Relaxed structures: Pbca PdS2(001) on F-43m GaAs(110)

3 cells of PdS2(001) on 4 of GaAs(110), with [010] along [001]; the film is strained by +1.6% and −2.8% in the plane and +1.7% along its normal. The learned potential PET-MAD placed the film on the substrate, for up to three pairs of terminations. DFT then relaxed up to 6 Å on each side of the interface, with the rest of the substrate held and the rest of the film rigid, and the same atoms of each slab alone.

The interface (48 As, 48 Ga, 36 Pd and 72 S atoms), relaxed in r2SCAN+rVV10:
204
Lattice="0 5.6497 0 -15.9798 0 0 0 0 60.48" pbc="T T F"
As -11.993 1.229 7.3
As -7.998 1.229 7.3
As -4.003 1.229 7.3
As -0.008 1.229 7.3
Ga -13.99 2.421 7.969
Ga -9.995 2.421 7.969
Ga -6 2.421 7.969
Ga -2.005 2.421 7.969
Ga -11.986 0.015 9.454
Ga -7.991 0.015 9.454
Ga -3.996 0.015 9.454
Ga -0.001 0.015 9.454
As -13.985 4.246 9.554
As -9.99 4.246 9.554
As -5.995 4.246 9.554
As -2 4.246 9.554
As -11.986 1.387 11.52
As -7.991 1.387 11.52
As -3.996 1.387 11.52
As -0.001 1.387 11.52
Ga -13.982 2.811 11.551
Ga -9.988 2.811 11.551
Ga -5.992 2.811 11.551
Ga -1.998 2.811 11.551
Ga -11.985 0 13.533
Ga -7.99 0 13.533
Ga -3.995 0 13.533
Ga 0 0 13.533
As -13.982 4.237 13.533
As -9.987 4.237 13.533
As -5.992 4.237 13.533
As -1.998 4.237 13.533
As -11.985 1.412 15.53
As -7.99 1.412 15.53
As -3.995 1.412 15.53
As 0 1.412 15.53
Ga -13.982 2.825 15.53
Ga -9.987 2.825 15.53
Ga -5.992 2.825 15.53
Ga -1.998 2.825 15.53
Ga -11.985 0 17.528
Ga -7.99 0 17.528
Ga -3.995 0 17.528
Ga 0 0 17.528
As -13.982 4.237 17.528
As -9.987 4.237 17.528
As -5.992 4.237 17.528
As -1.998 4.237 17.528
As -11.985 1.412 19.525
As -7.99 1.412 19.525
As -3.995 1.412 19.525
As 0 1.412 19.525
Ga -13.982 2.825 19.525
Ga -9.987 2.825 19.525
Ga -5.992 2.825 19.525
Ga -1.998 2.825 19.525
Ga -11.985 0 21.523
Ga -7.99 0 21.523
Ga -3.995 0 21.523
Ga 0 0 21.523
As -13.982 4.237 21.523
As -9.987 4.237 21.523
As -5.992 4.237 21.523
As -1.998 4.237 21.523
As -11.985 1.412 23.52
As -7.99 1.412 23.52
As -3.995 1.412 23.52
As 0 1.412 23.52
Ga -13.982 2.825 23.52
Ga -9.987 2.825 23.52
Ga -5.992 2.825 23.52
Ga -1.998 2.825 23.52
Ga 0.001 0.002 25.519
As -13.986 4.215 25.545
As -9.99 4.217 25.529
As -5.987 4.226 25.529
As -1.99 4.221 25.547
Ga -11.991 5.635 25.502
Ga -7.99 5.634 25.496
Ga -3.984 5.647 25.509
As -15.975 1.435 27.535
As -11.985 1.404 27.514
As -7.991 1.422 27.493
As -3.988 1.458 27.5
Ga -13.97 2.847 27.611
Ga -9.992 2.83 27.571
Ga -6.001 2.852 27.578
Ga -1.988 2.876 27.628
Ga -11.976 5.231 29.11
Ga -15.963 5.271 29.145
Ga -7.995 5.254 29.077
Ga -3.997 5.302 29.092
As -9.97 4.02 29.725
As -5.987 4.08 29.713
As -13.972 4.038 29.778
As -2.014 4.108 29.779
S -11.852 2.452 32.719
S -15.648 5.284 32.718
S -4.957 5.283 32.727
S -6.573 2.434 32.76
S -1.239 2.427 32.761
S -10.256 5.295 32.787
Pd -12.401 0.271 33.373
Pd -7.078 0.257 33.433
Pd -1.767 0.254 33.433
Pd -15.091 3.089 33.358
Pd -9.751 3.09 33.445
Pd -4.443 3.082 33.394
S -14.54 0.904 33.971
S -3.905 0.897 34.04
S -12.954 3.724 33.971
S -2.31 3.705 34.027
S -9.206 0.909 34.089
S -7.613 3.711 34.057
S -11.887 0.979 36.568
S -6.556 0.979 36.575
S -1.23 0.979 36.57
S -15.614 3.805 36.565
S -10.291 3.805 36.57
S -4.962 3.805 36.57
Pd -15.082 0.347 37.206
Pd -9.756 0.348 37.202
Pd -4.428 0.348 37.207
Pd -12.418 3.172 37.205
Pd -7.091 3.174 37.204
Pd -1.764 3.173 37.203
S -14.54 2.539 37.841
S -9.214 2.539 37.841
S -3.887 2.539 37.841
S -12.959 5.362 37.846
S -7.632 5.362 37.846
S -2.306 5.362 37.846
S -11.877 2.535 40.412
S -6.55 2.535 40.412
S -1.224 2.535 40.412
S -15.627 5.362 40.414
S -10.301 5.362 40.414
S -4.974 5.362 40.414
Pd -12.42 0.342 41.048
Pd -7.094 0.342 41.048
Pd -1.767 0.342 41.048
Pd -15.083 3.167 41.045
Pd -9.756 3.167 41.045
Pd -4.429 3.167 41.045
S -14.544 0.973 41.678
S -9.217 0.973 41.678
S -3.89 0.973 41.678
S -12.96 3.796 41.676
S -7.633 3.796 41.676
S -2.307 3.796 41.676
S -11.877 0.973 44.249
S -6.55 0.973 44.249
S -1.223 0.973 44.249
S -15.623 3.8 44.245
S -10.296 3.8 44.245
S -4.97 3.8 44.245
Pd -15.081 0.343 44.879
Pd -9.754 0.343 44.879
Pd -4.428 0.343 44.879
Pd -12.417 3.17 44.879
Pd -7.091 3.17 44.879
Pd -1.764 3.17 44.879
S -14.54 2.539 45.509
S -9.214 2.539 45.509
S -3.887 2.539 45.509
S -12.959 5.362 45.514
S -7.632 5.362 45.514
S -2.306 5.362 45.514
S -11.877 2.535 48.08
S -6.55 2.535 48.08
S -1.224 2.535 48.08
S -15.627 5.362 48.082
S -10.301 5.362 48.082
S -4.974 5.362 48.082
Pd -12.42 0.342 48.716
Pd -7.094 0.342 48.716
Pd -1.767 0.342 48.716
Pd -15.083 3.167 48.713
Pd -9.756 3.167 48.713
Pd -4.429 3.167 48.713
S -14.546 0.976 49.34
S -9.219 0.976 49.34
S -3.892 0.976 49.34
S -12.957 3.798 49.338
S -7.63 3.798 49.338
S -2.304 3.798 49.338
S -11.879 0.962 51.893
S -6.553 0.962 51.893
S -1.226 0.962 51.893
S -15.62 3.788 51.896
S -10.293 3.788 51.896
S -4.966 3.788 51.896
Pd -15.075 0.331 52.503
Pd -9.748 0.331 52.503
Pd -4.422 0.331 52.503
Pd -12.425 3.156 52.503
Pd -7.099 3.156 52.503
Pd -1.772 3.156 52.503
S -14.547 2.521 53.165
S -9.22 2.521 53.165
S -3.894 2.521 53.165
S -12.953 5.347 53.164
S -7.627 5.347 53.164
S -2.3 5.347 53.164

The strained slab of Pbca PdS2(001) alone (36 Pd and 72 S atoms), relaxed in r2SCAN+rVV10:
108
Lattice="0 5.6497 0 -15.9798 0 0 0 0 33.6" pbc="T T F"
S -11.88 2.543 6.591
S -6.553 2.542 6.593
S -1.227 2.542 6.593
S -15.615 5.367 6.592
S -10.288 5.366 6.591
S -4.962 5.367 6.594
Pd -12.404 0.358 7.268
Pd -7.078 0.357 7.27
Pd -1.751 0.357 7.269
Pd -15.091 3.182 7.268
Pd -9.764 3.182 7.268
Pd -4.438 3.182 7.27
S -14.545 0.987 7.873
S -9.22 0.986 7.873
S -3.892 0.987 7.874
S -12.95 3.812 7.872
S -7.624 3.812 7.874
S -2.296 3.812 7.874
S -11.883 0.996 10.41
S -6.556 0.996 10.41
S -1.229 0.996 10.41
S -15.615 3.822 10.408
S -10.288 3.822 10.408
S -4.962 3.822 10.408
Pd -15.08 0.364 11.042
Pd -9.754 0.364 11.042
Pd -4.427 0.364 11.042
Pd -12.417 3.189 11.042
Pd -7.09 3.189 11.042
Pd -1.763 3.189 11.042
S -14.539 2.556 11.68
S -9.212 2.556 11.68
S -3.886 2.556 11.68
S -12.958 5.38 11.684
S -7.631 5.38 11.684
S -2.304 5.38 11.684
S -11.875 2.553 14.25
S -6.549 2.553 14.25
S -1.222 2.553 14.25
S -15.626 5.379 14.252
S -10.299 5.379 14.252
S -4.973 5.379 14.252
Pd -12.419 0.359 14.887
Pd -7.092 0.359 14.887
Pd -1.766 0.359 14.887
Pd -15.081 3.185 14.883
Pd -9.755 3.185 14.883
Pd -4.428 3.185 14.883
S -14.542 0.991 15.516
S -9.216 0.991 15.516
S -3.889 0.991 15.516
S -12.958 3.813 15.514
S -7.632 3.813 15.514
S -2.305 3.813 15.514
S -11.875 0.99 18.087
S -6.549 0.99 18.087
S -1.222 0.99 18.087
S -15.622 3.817 18.084
S -10.295 3.817 18.084
S -4.968 3.817 18.084
Pd -15.079 0.36 18.718
Pd -9.753 0.36 18.718
Pd -4.426 0.36 18.718
Pd -12.416 3.187 18.717
Pd -7.089 3.187 18.717
Pd -1.763 3.187 18.717
S -14.539 2.556 19.348
S -9.212 2.556 19.348
S -3.886 2.556 19.348
S -12.958 5.38 19.352
S -7.631 5.38 19.352
S -2.304 5.38 19.352
S -11.875 2.553 21.918
S -6.549 2.553 21.918
S -1.222 2.553 21.918
S -15.626 5.379 21.92
S -10.299 5.379 21.92
S -4.973 5.379 21.92
Pd -12.419 0.359 22.555
Pd -7.092 0.359 22.555
Pd -1.766 0.359 22.555
Pd -15.081 3.185 22.552
Pd -9.755 3.185 22.552
Pd -4.428 3.185 22.552
S -14.544 0.993 23.178
S -9.218 0.993 23.178
S -3.891 0.993 23.178
S -12.956 3.816 23.177
S -7.629 3.816 23.177
S -2.302 3.816 23.177
S -11.878 0.979 25.732
S -6.551 0.979 25.732
S -1.225 0.979 25.732
S -15.618 3.805 25.734
S -10.292 3.805 25.734
S -4.965 3.805 25.734
Pd -15.074 0.348 26.341
Pd -9.747 0.348 26.341
Pd -4.421 0.348 26.341
Pd -12.424 3.174 26.342
Pd -7.097 3.174 26.342
Pd -1.771 3.174 26.342
S -14.546 2.538 27.004
S -9.219 2.538 27.004
S -3.892 2.538 27.004
S -12.952 5.364 27.003
S -7.625 5.364 27.003
S -2.299 5.364 27.003
